Relaxed point defects in MgIn4ON4 (Pmc21)

Each is one defect in a periodic cell, named by the atoms that it adds and removes. Nearby atoms may have rearranged, and its site needn't be the most stable one. Unless it was free, the lattice is the bulk crystal's, which may come from another functional.

O in place of one Mg atom (In64Mg15N64O17, charge -1, atomic moments summing to 0.8 μB), loosely relaxed in r2SCAN+rVV10:
160
Lattice="-7.0049 0 5.6076 7.0049 0 5.6076 0 30.1519 0" pbc="T T T"
In 0.002 7.856 0.015
In 0.005 14.051 0.013
In -0.001 20.257 0.001
In -0.004 26.44 0.012
O 0.006 2.744 0.25
O -1.789 29.229 2.044
O 1.783 29.229 2.043
N -1.754 4.745 2.123
N 1.753 4.744 2.121
N -1.749 23.36 2.14
N 1.742 23.36 2.14
N -0.004 26.504 2.14
N 0.002 7.842 2.168
N -1.75 10.949 2.164
N 1.758 10.949 2.164
N 0.005 14.053 2.167
N -1.749 17.156 2.163
N 1.754 17.156 2.163
N -0.001 20.253 2.152
In 0 3.642 2.727
Mg -0.003 28.477 2.744
In -3.498 3.703 2.824
In 3.498 3.703 2.824
In -1.743 6.769 2.835
In 1.747 6.769 2.834
In -3.499 9.88 2.812
In 0.004 9.891 2.813
In 3.507 9.881 2.812
In -1.747 12.996 2.818
In 1.757 12.996 2.818
In -3.5 16.104 2.816
In 0.002 16.105 2.816
In 3.505 16.104 2.816
In -1.753 19.213 2.808
In 1.752 19.213 2.808
In -0.004 22.317 2.792
In -1.744 25.448 2.763
In 1.736 25.448 2.763
Mg -1.833 0.858 2.907
Mg 1.829 0.858 2.907
O -0.002 1.564 2.904
O -4.935 0.809 4.603
O 4.935 0.811 4.606
N -3.492 3.705 4.949
N 0 3.731 4.905
N 3.491 3.706 4.949
N -5.26 6.839 4.93
N 5.263 6.84 4.93
N -3.508 22.302 4.946
N -0.004 22.289 4.944
N 3.5 22.302 4.946
N -5.274 25.395 4.92
N -1.748 25.394 4.919
N 1.739 25.394 4.92
N 5.265 25.395 4.92
O -3.494 28.366 4.865
O -0.003 28.446 4.858
O 3.487 28.367 4.864
O -1.83 0.88 4.951
O 1.826 0.88 4.951
N -1.756 6.794 4.982
N 1.76 6.794 4.982
N -3.498 9.902 4.964
N 0.004 9.897 4.963
N 3.506 9.903 4.964
N -5.249 12.997 4.969
N -1.746 12.994 4.97
N 1.755 12.994 4.97
N 5.258 12.997 4.968
N -3.5 16.093 4.968
N 0.002 16.095 4.969
N 3.504 16.094 4.968
N -5.253 19.194 4.96
N -1.755 19.195 4.961
N 1.752 19.195 4.961
N 5.25 19.194 4.96
Mg -0.002 1.687 5.223
Mg -3.531 1.733 5.557
Mg 3.528 1.734 5.556
In -1.719 4.696 5.593
In 1.719 4.697 5.592
In -5.141 4.817 5.606
In 5.141 4.817 5.608
In 0.002 7.838 5.602
In -3.497 7.851 5.611
In 3.501 7.853 5.611
In -5.248 10.95 5.618
In -1.745 10.945 5.619
In 1.753 10.945 5.62
In 5.257 10.95 5.619
In -3.497 14.05 5.621
In 3.507 14.05 5.621
In 0.005 14.051 5.62
In -5.25 17.156 5.618
In -1.75 17.156 5.619
In 1.754 17.156 5.619
In 5.255 17.156 5.618
In -3.504 20.266 5.608
In -0.001 20.257 5.609
In 3.502 20.266 5.608
In -5.264 23.362 5.597
In -1.751 23.36 5.595
In 1.743 23.36 5.595
In 5.256 23.363 5.597
In -3.514 26.386 5.623
In -0.005 26.42 5.616
In 3.505 26.387 5.622
Mg -1.781 29.203 5.616
Mg 1.774 29.203 5.615
Mg -5.259 29.328 5.559
Mg 5.253 29.327 5.559
O -0.002 1.626 7.567
O -3.547 1.729 7.628
O 3.543 1.729 7.626
O -1.757 29.152 7.634
O 1.751 29.151 7.633
N -1.752 23.349 7.745
N 1.746 23.349 7.745
N -3.507 26.445 7.745
N 3.499 26.445 7.745
N -0.004 26.465 7.742
N -1.723 4.707 7.777
N 1.725 4.708 7.776
N -3.507 7.833 7.766
N 3.512 7.833 7.766
N 0.002 7.852 7.754
N -1.747 10.949 7.773
N 1.756 10.948 7.773
N -3.498 14.054 7.773
N 0.005 14.054 7.773
N 3.507 14.054 7.773
N -1.75 17.156 7.771
N 1.755 17.156 7.771
N -3.505 20.26 7.761
N -0.001 20.251 7.76
N 3.503 20.26 7.761
Mg -1.777 0.863 8.3
Mg 1.774 0.863 8.299
In 0.002 3.565 8.36
In -1.74 6.77 8.387
In 1.744 6.771 8.387
In 0.004 9.887 8.424
In -1.746 12.996 8.424
In 1.756 12.996 8.424
In 0.002 16.106 8.424
In -1.754 19.214 8.415
In 1.753 19.214 8.415
In -3.508 22.327 8.399
In -0.004 22.316 8.4
In 3.502 22.327 8.399
In -1.752 25.434 8.369
In 1.743 25.434 8.369
Mg -3.491 28.389 8.385
Mg -0.003 28.413 8.38
Mg 3.484 28.389 8.387
O -0.003 28.453 10.475
N -0.003 3.744 10.579
N 0.004 9.905 10.576
N 0.002 16.095 10.576
N -0.004 22.289 10.553

O in place of one In atom (In63Mg16N64O17, charge -1), loosely relaxed in r2SCAN+rVV10:
160
Lattice="-7.0049 0 5.6076 7.0049 0 5.6076 0 30.1519 0" pbc="T T T"
In 0 14.048 0.008
O 0.004 26.038 0.648
N 0.006 26.451 1.916
O 1.759 29.24 2.05
O 0.001 1.689 2.084
N -1.749 4.728 2.127
N 1.75 4.728 2.127
N 0.001 7.838 2.146
N -1.75 23.331 2.135
N 1.751 23.33 2.136
O -1.755 29.238 2.05
N -1.751 10.946 2.159
N 1.753 10.946 2.159
N 0 14.055 2.162
N -1.752 17.161 2.159
N 1.753 17.161 2.159
N 0 20.258 2.151
Mg 0.003 28.446 2.663
Mg -1.754 0.909 2.814
Mg 1.757 0.91 2.814
In -3.505 3.736 2.837
In 0 3.72 2.824
In 3.507 3.737 2.837
In -1.749 6.776 2.797
In 1.75 6.776 2.797
In -3.501 9.881 2.807
In 0.001 9.883 2.806
In 3.503 9.88 2.807
In -1.751 12.997 2.811
In 1.752 12.997 2.811
In -3.504 16.111 2.811
In 0 16.111 2.811
In 3.503 16.11 2.811
In -1.756 19.222 2.805
In 1.756 19.222 2.805
In 0 22.315 2.808
In -1.807 25.372 2.757
In 1.811 25.37 2.76
O 0.001 28.43 4.782
O -1.732 0.923 4.873
O 1.734 0.924 4.873
O -5.171 0.98 4.891
O 5.173 0.979 4.892
N -1.747 6.784 4.948
N 1.749 6.785 4.948
N -3.502 22.302 4.948
N 3.499 22.299 4.949
N -5.169 25.371 4.946
N -1.736 25.439 4.895
N 1.732 25.439 4.897
N 5.153 25.364 4.935
O -3.493 28.465 4.854
O 3.494 28.464 4.855
N -3.486 3.68 4.959
N 0.001 3.664 4.953
N 3.488 3.68 4.959
N -5.253 6.767 4.953
N 5.255 6.767 4.953
N -3.503 9.877 4.96
N 0.001 9.885 4.959
N 3.504 9.877 4.96
N -5.253 12.985 4.966
N -1.752 12.986 4.965
N 1.752 12.986 4.965
N 5.254 12.985 4.966
N -3.502 16.093 4.964
N 0 16.091 4.964
N 3.501 16.093 4.964
N -5.252 19.198 4.958
N -1.747 19.199 4.958
N 1.747 19.198 4.957
N 5.252 19.197 4.958
N 0 22.323 4.959
Mg -3.47 1.737 5.606
Mg 0.001 1.725 5.6
Mg 3.472 1.737 5.606
In -5.257 4.681 5.575
In -1.742 4.712 5.579
In 1.743 4.712 5.579
In 5.259 4.681 5.575
In -3.504 7.817 5.6
In 0.001 7.829 5.602
In 3.506 7.817 5.6
In -5.253 10.934 5.612
In -1.753 10.936 5.612
In 1.754 10.936 5.612
In 5.254 10.934 5.612
In -3.502 14.049 5.615
In 0 14.048 5.615
In 3.503 14.049 5.616
In -5.253 17.16 5.613
In -1.75 17.161 5.613
In 1.749 17.161 5.613
In 5.253 17.16 5.613
In -3.499 20.274 5.605
In 0 20.279 5.605
In 3.499 20.272 5.605
In -5.278 23.388 5.589
In -1.763 23.39 5.599
In 1.763 23.39 5.6
In 5.276 23.388 5.587
In -3.515 26.428 5.625
In -0.002 26.415 5.626
In 3.511 26.426 5.627
Mg -5.282 29.235 5.562
Mg -1.749 29.226 5.585
Mg 1.751 29.225 5.585
Mg 5.283 29.233 5.562
O -1.774 29.244 7.629
O 1.775 29.244 7.629
O -3.491 1.712 7.706
O 0.001 1.697 7.706
O 3.494 1.711 7.706
N -1.746 4.734 7.738
N 1.747 4.734 7.738
N -1.747 23.41 7.746
N 1.747 23.413 7.748
N 0 26.535 7.725
N -3.501 7.835 7.755
N 0.001 7.84 7.757
N 3.503 7.835 7.755
N -1.752 10.946 7.766
N 1.753 10.945 7.766
N -3.502 14.055 7.769
N 0 14.053 7.769
N 3.502 14.055 7.769
N -1.75 17.162 7.766
N 1.75 17.162 7.767
N -3.497 20.267 7.758
N 0 20.275 7.757
N 3.497 20.267 7.759
N -3.503 26.484 7.753
N 3.502 26.483 7.755
In 0.001 3.725 8.444
In -1.749 6.779 8.411
In 1.751 6.779 8.411
In 0 9.885 8.416
In -1.752 12.996 8.42
In 1.752 12.996 8.42
In 0 16.108 8.419
In -1.747 19.223 8.412
In 1.747 19.223 8.413
In -3.478 22.333 8.405
In 3.478 22.333 8.404
In 0 22.35 8.387
Mg -3.503 28.42 8.369
Mg 3.505 28.42 8.369
Mg 0.001 28.459 8.429
Mg -1.749 0.887 8.462
Mg 1.75 0.887 8.463
In -1.709 25.498 8.451
In 1.706 25.499 8.455
O 0.001 28.91 10.333
N 0 22.291 10.541
N 0.001 3.633 10.567
N 0.001 9.877 10.569
N 0 16.092 10.572
Mg 0.001 1.648 11.162
In 0.001 7.816 11.207
In 0 20.269 11.212

N in place of one O atom (In64Mg16N65O15, charge -1), relaxed in r2SCAN+rVV10:
160
Lattice="-7.0049 0 5.6076 7.0049 0 5.6076 0 30.1519 0" pbc="T T T"
Mg -0.002 1.74 0.008
In -0.001 26.419 0.06
N -0.002 1.619 2.085
N -1.738 4.752 2.108
N 1.734 4.752 2.109
N -0.002 7.859 2.116
N -1.753 10.957 2.134
N 1.75 10.957 2.134
N -0.001 14.061 2.142
N -1.752 17.165 2.145
N 1.751 17.165 2.145
N 0 20.268 2.149
O -1.802 29.187 2.127
O 1.8 29.187 2.126
N -1.75 23.376 2.16
N 1.748 23.376 2.16
N -0.002 26.509 2.184
Mg -1.761 0.908 2.845
Mg 1.759 0.908 2.845
In -0.002 3.611 2.776
In -3.49 3.746 2.8
In 3.486 3.745 2.8
In -1.745 6.78 2.769
In 1.741 6.781 2.769
In -0.001 9.888 2.783
In -1.753 12.994 2.79
In 1.751 12.994 2.79
In -0.001 16.104 2.795
In -1.752 19.213 2.798
In 1.751 19.213 2.798
In -0.001 22.324 2.801
In 3.5 22.327 2.801
In -1.749 25.458 2.793
In 1.746 25.458 2.794
Mg -3.523 28.409 2.838
Mg 3.52 28.409 2.838
Mg -0.002 28.479 2.817
O -5.24 0.903 4.863
O -1.783 0.902 4.933
O 1.779 0.902 4.932
O 5.237 0.904 4.864
N -3.511 3.67 4.928
N -0.002 3.682 4.943
N 3.506 3.67 4.928
N -5.256 6.783 4.922
N -1.755 6.796 4.92
N 1.751 6.797 4.92
N 5.253 6.783 4.922
N -3.505 9.891 4.935
N -0.001 9.891 4.936
N 3.503 9.891 4.935
N -5.255 12.994 4.943
N -1.752 12.993 4.943
N 1.75 12.993 4.943
N 5.253 12.994 4.943
N -3.503 16.097 4.948
N -0.001 16.098 4.948
N 3.502 16.097 4.948
O -3.512 28.433 4.937
O 3.509 28.432 4.937
O -0.002 28.453 4.935
N -5.253 19.202 4.952
N -1.752 19.202 4.951
N 1.751 19.202 4.951
N 5.252 19.202 4.952
N -3.504 22.31 4.956
N -0.001 22.307 4.955
N 3.501 22.31 4.956
N -5.261 25.411 4.954
N -1.751 25.414 4.952
N 1.748 25.414 4.952
N 5.258 25.411 4.954
In -1.751 4.709 5.532
In 1.747 4.71 5.532
Mg -3.518 1.742 5.599
Mg -0.001 1.735 5.552
Mg 3.514 1.742 5.6
In -5.268 4.696 5.56
In 5.264 4.696 5.559
In -3.507 7.823 5.575
In -0.002 7.823 5.576
In 3.504 7.823 5.575
In -5.255 10.934 5.588
In -1.753 10.933 5.588
In 1.751 10.933 5.588
In 5.253 10.934 5.588
In -3.503 14.043 5.596
In -0.001 14.043 5.596
In 3.502 14.043 5.596
In -5.254 17.153 5.599
In -1.752 17.153 5.6
In 1.751 17.153 5.6
In 5.253 17.153 5.599
In -3.503 20.264 5.604
In -0.001 20.261 5.604
In 3.501 20.264 5.604
In -5.257 23.364 5.617
In -1.751 23.366 5.611
In 1.748 23.366 5.611
In 5.254 23.364 5.617
In -3.507 26.406 5.663
In -0.002 26.419 5.657
In 3.504 26.406 5.664
Mg -1.762 29.242 5.676
Mg 1.758 29.241 5.677
Mg -5.256 29.264 5.688
Mg 5.253 29.264 5.688
O -3.479 1.696 7.695
O -0.001 1.69 7.675
O 3.473 1.696 7.694
N -1.765 4.743 7.695
N 1.761 4.744 7.695
N -0.002 7.845 7.731
N -3.506 7.852 7.729
N 3.503 7.852 7.729
N -1.752 10.955 7.742
N 1.75 10.955 7.741
N -3.503 14.06 7.749
N -0.001 14.061 7.749
N 3.501 14.06 7.749
O -1.743 29.213 7.73
O 1.74 29.213 7.73
N -1.752 17.165 7.753
N 1.752 17.165 7.753
N -3.504 20.27 7.757
N -0.001 20.263 7.756
N 3.503 20.27 7.757
N -1.75 23.363 7.762
N 1.747 23.363 7.762
N -3.494 26.471 7.787
N -0.002 26.483 7.785
N 3.491 26.471 7.787
Mg -1.745 0.92 8.434
Mg 1.743 0.92 8.435
In -0.002 3.749 8.379
In -1.758 6.78 8.379
In 1.755 6.78 8.379
In -3.504 9.884 8.39
In -0.001 9.883 8.389
In 3.502 9.885 8.39
In -1.752 12.993 8.397
In 1.75 12.993 8.397
In -3.503 16.103 8.402
In 0 16.104 8.402
In 3.502 16.103 8.402
In -1.753 19.213 8.406
In 1.752 19.213 8.406
In -0.002 22.317 8.409
In 3.502 22.327 8.408
In -1.747 25.437 8.402
In 1.744 25.436 8.402
Mg -0.001 28.422 8.446
N -0.002 3.668 10.495
N -0.001 9.891 10.541
O -0.001 28.45 10.549
N 0 16.098 10.556
N -0.001 22.306 10.564
In -0.002 7.823 11.178
In -0.001 14.044 11.204
In -0.001 20.26 11.212

N in place of one Mg atom (In64Mg15N65O16, charge +1), loosely relaxed in r2SCAN+rVV10:
160
Lattice="-7.0049 0 5.6076 7.0049 0 5.6076 0 30.1519 0" pbc="T T T"
In 0 14.08 0
In 0.001 7.891 0.069
N -1.752 17.156 2.115
N 1.752 17.156 2.115
N 0 20.255 2.086
N -1.749 23.357 2.071
N 1.748 23.357 2.071
N 0 26.487 2.085
O -1.76 29.246 2.066
O 1.759 29.247 2.066
N 0.001 7.862 2.211
N -1.752 10.955 2.18
N 1.753 10.955 2.18
N 0 14.054 2.15
N -1.732 4.74 2.271
N 1.732 4.739 2.271
In -1.752 19.222 2.747
In 1.752 19.222 2.747
In 0 22.316 2.725
In -1.745 25.427 2.702
In 1.745 25.427 2.702
Mg 0 28.411 2.748
O 0 1.713 2.849
In -3.505 9.933 2.84
In 0.001 9.941 2.849
In 3.506 9.933 2.84
In -1.753 13.031 2.815
In 1.753 13.031 2.815
In 0 16.127 2.779
Mg -1.781 0.853 2.933
Mg 1.782 0.853 2.933
In -3.517 3.666 2.915
In 3.518 3.667 2.914
In -1.748 6.849 2.88
In 1.75 6.848 2.88
In 0 3.744 3.054
O -4.97 0.845 4.729
O 4.969 0.842 4.728
N -3.503 16.096 4.929
N 0 16.097 4.93
N 3.502 16.096 4.929
N -5.253 19.197 4.898
N -1.753 19.197 4.898
N 1.752 19.196 4.898
N 5.252 19.197 4.898
N -3.504 22.301 4.877
N -0.001 22.294 4.876
N 3.503 22.301 4.877
N -5.265 25.397 4.858
N -1.749 25.395 4.858
N 1.748 25.395 4.858
N 5.264 25.397 4.857
O -3.497 28.393 4.858
O 3.496 28.392 4.859
O 0 28.453 4.851
O -1.796 0.878 4.976
O 1.796 0.878 4.976
N -3.509 3.664 5.038
N 3.511 3.664 5.038
N -5.273 6.789 5.024
N -1.763 6.843 5.02
N 1.764 6.842 5.02
N 5.274 6.79 5.024
N -3.511 9.913 4.989
N 0 9.903 4.997
N 3.511 9.913 4.989
N -5.256 13.002 4.963
N -1.752 12.998 4.964
N 1.752 12.998 4.964
N 5.256 13.001 4.964
N 0.001 3.725 5.271
Mg 0 1.605 5.383
In -3.503 20.266 5.544
In 0 20.261 5.544
In 3.502 20.266 5.544
In -1.75 23.348 5.531
In 1.748 23.348 5.531
In -5.259 23.351 5.53
In 5.258 23.351 5.53
Mg -3.488 1.673 5.646
Mg 3.487 1.672 5.646
In -1.812 4.808 5.615
In 1.814 4.807 5.615
In -5.26 10.987 5.638
In -1.75 10.982 5.637
In 1.75 10.982 5.637
In 5.261 10.987 5.638
In -3.503 14.075 5.606
In 0 14.076 5.605
In 3.503 14.075 5.606
In -5.253 17.171 5.572
In -1.752 17.17 5.572
In 1.752 17.17 5.572
In 5.252 17.171 5.572
In -3.51 26.367 5.573
In -0.001 26.383 5.566
In 3.509 26.366 5.573
Mg -1.774 29.161 5.627
Mg 1.774 29.161 5.627
Mg -5.26 29.269 5.588
Mg 5.259 29.268 5.587
In -3.505 7.912 5.666
In 0.001 7.889 5.674
In 3.506 7.912 5.667
In -5.039 4.848 5.779
In 5.04 4.849 5.779
O 0 1.607 7.658
O -3.53 1.728 7.715
O 3.529 1.727 7.715
N -1.752 17.157 7.722
N 1.752 17.157 7.722
N -3.503 20.259 7.694
N 0 20.256 7.693
N 3.503 20.259 7.694
N -1.751 23.355 7.679
N 1.75 23.354 7.679
N -3.507 26.46 7.694
N 0 26.467 7.688
N 3.506 26.46 7.694
O -1.761 29.18 7.655
O 1.76 29.181 7.656
In 0.001 3.647 7.779
N -1.788 4.747 7.822
N 1.79 4.747 7.822
N -3.494 7.847 7.816
N 0.001 7.842 7.825
N 3.496 7.847 7.816
N -1.748 10.953 7.786
N 1.749 10.953 7.786
N -3.501 14.054 7.756
N 0 14.056 7.755
N 3.501 14.054 7.756
In -3.504 22.321 8.332
In 0 22.317 8.332
In 3.503 22.321 8.332
In -1.752 25.425 8.309
In 1.751 25.424 8.309
Mg -1.783 0.831 8.411
Mg 1.782 0.831 8.412
In 0 9.925 8.449
In -1.749 13.029 8.422
In 1.75 13.029 8.421
In -3.502 16.126 8.386
In 0 16.127 8.386
In 3.502 16.126 8.386
In -1.752 19.224 8.354
In 1.752 19.223 8.354
Mg -3.505 28.373 8.379
Mg 0 28.381 8.369
Mg 3.504 28.373 8.378
In -1.745 6.805 8.473
In 1.746 6.804 8.474
N 0 16.1 10.537
N -0.001 22.293 10.483
O 0 28.46 10.456
N 0 9.896 10.599
N 0.004 3.171 10.908
N 0.003 2.063 11.161
In 0 20.261 11.152
In -0.001 26.405 11.176

N in place of one Mg atom (In64Mg15N65O16, charge -1), loosely relaxed in r2SCAN+rVV10:
160
Lattice="-7.0049 0 5.6076 7.0049 0 5.6076 0 30.1519 0" pbc="T T T"
In -0.018 26.454 0.024
N 0.112 1.103 0.389
N -0.357 2.126 0.396
N -1.692 4.738 2.033
N 1.709 4.727 2.023
N 0.016 7.866 2.112
N -1.732 10.969 2.116
N 1.766 10.969 2.116
N 0.015 14.074 2.13
N -1.742 17.178 2.139
N 1.76 17.178 2.139
N -0.001 20.279 2.144
N -1.758 23.388 2.144
N 1.737 23.387 2.144
O -1.793 29.28 2.098
O 1.765 29.28 2.115
N -0.018 26.524 2.152
In -1.731 6.784 2.743
In 1.762 6.778 2.736
In -3.457 3.756 2.792
In 3.477 3.755 2.786
In 0.017 9.906 2.772
In -1.736 13.013 2.777
In 1.766 13.013 2.776
In 0.009 16.122 2.787
In -1.752 19.232 2.793
In 1.751 19.232 2.793
In -0.011 22.342 2.791
In -1.762 25.474 2.778
In 1.726 25.474 2.776
Mg 3.506 28.44 2.824
Mg -0.014 28.485 2.782
In 0.008 3.764 2.913
Mg -1.817 0.907 2.991
Mg 1.819 0.905 3.01
O 0.002 1.684 3.031
O 4.787 0.737 4.579
O -4.864 0.819 4.606
N 3.554 3.728 4.923
N -3.526 3.75 4.928
N -5.248 6.824 4.915
N -1.743 6.818 4.897
N 1.778 6.81 4.891
N 5.279 6.835 4.912
N -3.486 9.91 4.916
N 0.019 9.908 4.922
N 3.522 9.912 4.916
N -5.239 13.012 4.929
N -1.737 13.008 4.93
N 1.766 13.009 4.93
N 5.267 13.012 4.929
N -3.495 16.111 4.94
N 0.007 16.111 4.941
N 3.509 16.112 4.941
N -5.254 19.215 4.946
N -1.756 19.214 4.947
N 1.751 19.215 4.947
N 5.251 19.215 4.946
N -3.517 22.323 4.945
N -0.016 22.31 4.944
N 3.492 22.322 4.946
N -5.283 25.419 4.935
N -1.766 25.416 4.934
N 1.718 25.405 4.932
N 5.246 25.417 4.933
O -3.506 28.396 4.905
O 3.442 28.363 4.911
O -0.022 28.456 4.885
O -1.806 0.917 5.035
N 0.009 3.813 5.031
O 1.779 0.915 5.056
Mg -0.01 1.77 5.333
In -5.356 4.714 5.456
In 5.35 4.734 5.476
In 0.019 7.839 5.542
Mg -3.505 1.781 5.577
Mg 3.495 1.756 5.579
In -1.768 4.764 5.609
In 1.794 4.755 5.602
In -3.487 7.849 5.554
In 3.515 7.852 5.555
In -5.235 10.959 5.57
In -1.734 10.953 5.572
In 1.77 10.956 5.572
In 5.271 10.959 5.57
In -3.488 14.064 5.584
In 0.014 14.062 5.584
In 3.516 14.064 5.585
In -5.246 17.172 5.593
In -1.745 17.171 5.594
In 1.758 17.172 5.594
In 5.26 17.172 5.593
In -3.505 20.284 5.6
In -0.003 20.275 5.6
In 3.501 20.283 5.599
In -5.271 23.382 5.602
In -1.762 23.379 5.6
In 1.732 23.372 5.6
In 5.248 23.38 5.601
In -3.527 26.413 5.644
In -0.021 26.432 5.634
In 3.479 26.386 5.647
Mg 5.188 29.298 5.59
Mg -5.277 29.366 5.609
Mg -1.788 29.224 5.653
Mg 1.742 29.22 5.661
O -3.583 1.769 7.636
O 3.57 1.765 7.646
O -0.015 1.793 7.728
N -3.495 7.859 7.709
N 0.018 7.866 7.699
N 3.525 7.861 7.709
N -1.738 10.967 7.725
N 1.772 10.968 7.726
N -3.488 14.073 7.738
N 0.014 14.072 7.738
N 3.517 14.073 7.738
N -1.743 17.177 7.747
N 1.76 17.178 7.747
O -1.757 29.197 7.658
O 1.725 29.207 7.674
N -1.75 4.767 7.765
N 1.777 4.767 7.753
N -3.504 20.284 7.752
N -0.001 20.278 7.752
N 3.503 20.283 7.752
N -1.761 23.38 7.75
N 1.739 23.379 7.751
N -3.521 26.491 7.768
N -0.016 26.494 7.761
N 3.485 26.49 7.77
Mg -1.806 0.92 8.314
Mg 1.777 0.935 8.316
In -1.735 6.825 8.374
In 1.768 6.822 8.376
In -3.491 9.901 8.372
In 0.017 9.906 8.365
In 3.524 9.902 8.372
In -1.737 13.012 8.384
In 1.767 13.012 8.384
In -3.494 16.122 8.395
In 0.009 16.122 8.395
In 3.512 16.122 8.395
In -1.753 19.232 8.4
In 1.752 19.232 8.4
In -3.516 22.348 8.399
In -0.011 22.34 8.399
In 3.494 22.348 8.398
In -1.768 25.463 8.383
In 1.732 25.461 8.386
Mg -0.019 28.445 8.41
Mg 3.463 28.439 8.428
In 0.016 3.77 8.502
N 0.018 9.918 10.518
N 0.007 16.113 10.548
O -0.027 28.47 10.501
N -0.011 22.313 10.552
In 0.019 7.871 11.177
In 0.014 14.065 11.192
In -0.001 20.277 11.207

N in place of one In atom (In63Mg16N65O16, charge +2), loosely relaxed in r2SCAN+rVV10:
160
Lattice="-7.0049 0 5.6076 7.0049 0 5.6076 0 30.1519 0" pbc="T T T"
In 0.001 20.205 0.078
N 0 25.807 0.344
N 0 26.178 1.616
O 0 1.633 2.028
N -1.748 4.72 2.035
N 1.748 4.72 2.035
N 0.001 7.843 2.06
N -1.75 10.962 2.091
N 1.752 10.962 2.091
N 0.001 14.083 2.126
O -1.761 29.146 2.091
O 1.76 29.147 2.091
N -1.753 17.194 2.169
N 1.755 17.194 2.169
N 0 20.292 2.225
N -1.734 23.36 2.25
N 1.734 23.36 2.251
In 0 3.734 2.741
In -1.748 6.782 2.71
In 1.75 6.782 2.71
In 0.001 9.884 2.731
Mg 0 28.446 2.683
Mg -1.75 0.911 2.784
Mg 1.75 0.912 2.784
In -1.749 12.995 2.763
In 1.751 12.995 2.763
In -3.502 16.099 2.804
In 0.001 16.108 2.805
In -1.76 19.209 2.85
In 1.761 19.209 2.85
In -1.827 25.393 2.83
In 1.827 25.392 2.83
Mg -3.532 28.46 2.842
Mg 3.531 28.46 2.841
In -3.518 22.329 2.903
In 0 22.289 2.947
In 3.518 22.329 2.903
O -5.212 0.911 4.85
O -1.744 0.868 4.84
O 1.744 0.868 4.84
O 0 28.355 4.788
O 5.212 0.911 4.85
N 0 3.641 4.865
N -3.493 3.651 4.871
N 3.493 3.651 4.871
N -5.253 6.771 4.863
N -1.749 6.778 4.861
N 1.75 6.778 4.861
N 5.254 6.771 4.863
N -3.502 9.89 4.885
N 0.001 9.893 4.884
N 3.503 9.891 4.885
N -5.253 13.008 4.917
N -1.748 13.009 4.917
N 1.75 13.009 4.917
N 5.255 13.008 4.917
O -3.536 28.393 4.945
O 3.535 28.392 4.945
N -3.497 16.123 4.956
N 0.001 16.135 4.958
N 3.499 16.123 4.956
N -5.238 19.236 5.004
N 5.239 19.235 5.004
N -1.756 19.253 5.001
N 1.757 19.253 5.001
N -1.807 25.459 4.984
N 1.806 25.459 4.984
N -3.504 22.394 5.06
N 0 22.374 5.099
N 3.504 22.394 5.06
N -5.817 25.538 5.309
N 5.817 25.539 5.309
Mg -3.494 1.74 5.549
Mg 3.494 1.74 5.549
In -5.251 4.7 5.485
In -1.746 4.711 5.485
In 1.747 4.711 5.484
In 5.252 4.7 5.484
In -3.502 7.824 5.515
In 0.001 7.828 5.515
In 3.504 7.824 5.514
In -5.253 10.936 5.544
In -1.75 10.937 5.544
In 1.752 10.937 5.544
In 5.255 10.936 5.544
Mg 0 1.737 5.55
In -3.5 14.044 5.58
In 3.502 14.044 5.58
In 0.001 14.052 5.579
In -5.246 17.147 5.626
In 5.248 17.147 5.626
In -1.753 17.16 5.625
In 1.754 17.16 5.625
Mg -5.318 29.244 5.606
Mg -1.748 29.236 5.623
Mg 1.747 29.236 5.623
Mg 5.318 29.244 5.606
In -3.5 20.271 5.677
In 0.001 20.258 5.673
In 3.501 20.271 5.677
In -5.305 23.266 5.738
In 5.304 23.267 5.737
In -0.001 26.432 5.706
In -1.755 23.407 5.752
In 1.754 23.407 5.752
In -3.552 26.476 5.793
In 3.551 26.476 5.794
O -3.509 1.658 7.646
O 0 1.663 7.647
O 3.509 1.658 7.646
N -1.752 4.722 7.643
N 1.752 4.722 7.643
N -3.503 7.842 7.67
N 0.001 7.842 7.67
N 3.504 7.842 7.67
N -1.75 10.961 7.699
N 1.752 10.961 7.699
N -3.501 14.077 7.733
N 0.001 14.081 7.733
N 3.503 14.076 7.733
O -1.759 29.211 7.668
O 1.759 29.211 7.667
N -1.753 17.194 7.776
N 1.755 17.194 7.776
N -3.496 20.319 7.827
N 0.001 20.288 7.817
N 3.497 20.319 7.827
N 0 26.565 7.803
N -1.741 23.455 7.926
N 1.741 23.455 7.926
N -3.443 26.462 7.918
N 3.442 26.462 7.918
In -1.752 6.784 8.32
In 1.753 6.784 8.32
In -3.502 9.884 8.34
In 0.001 9.884 8.34
In 3.504 9.884 8.34
Mg -1.756 0.933 8.406
Mg 1.756 0.933 8.406
In -3.505 3.746 8.358
In 3.506 3.746 8.358
In 0 3.75 8.36
In -1.749 12.994 8.371
In 1.751 12.994 8.371
In -3.501 16.1 8.411
In 0.001 16.106 8.41
In -1.752 19.208 8.459
In 1.754 19.208 8.459
In 0 22.299 8.472
Mg 0 28.508 8.497
In -1.63 25.505 8.558
In 1.629 25.505 8.558
N 0 3.639 10.481
N 0.001 9.89 10.493
O 0 28.617 10.469
N 0.001 16.13 10.564
N 0 22.277 10.622
Mg 0 1.714 11.132
In 0.001 7.822 11.121
In 0.001 14.049 11.187
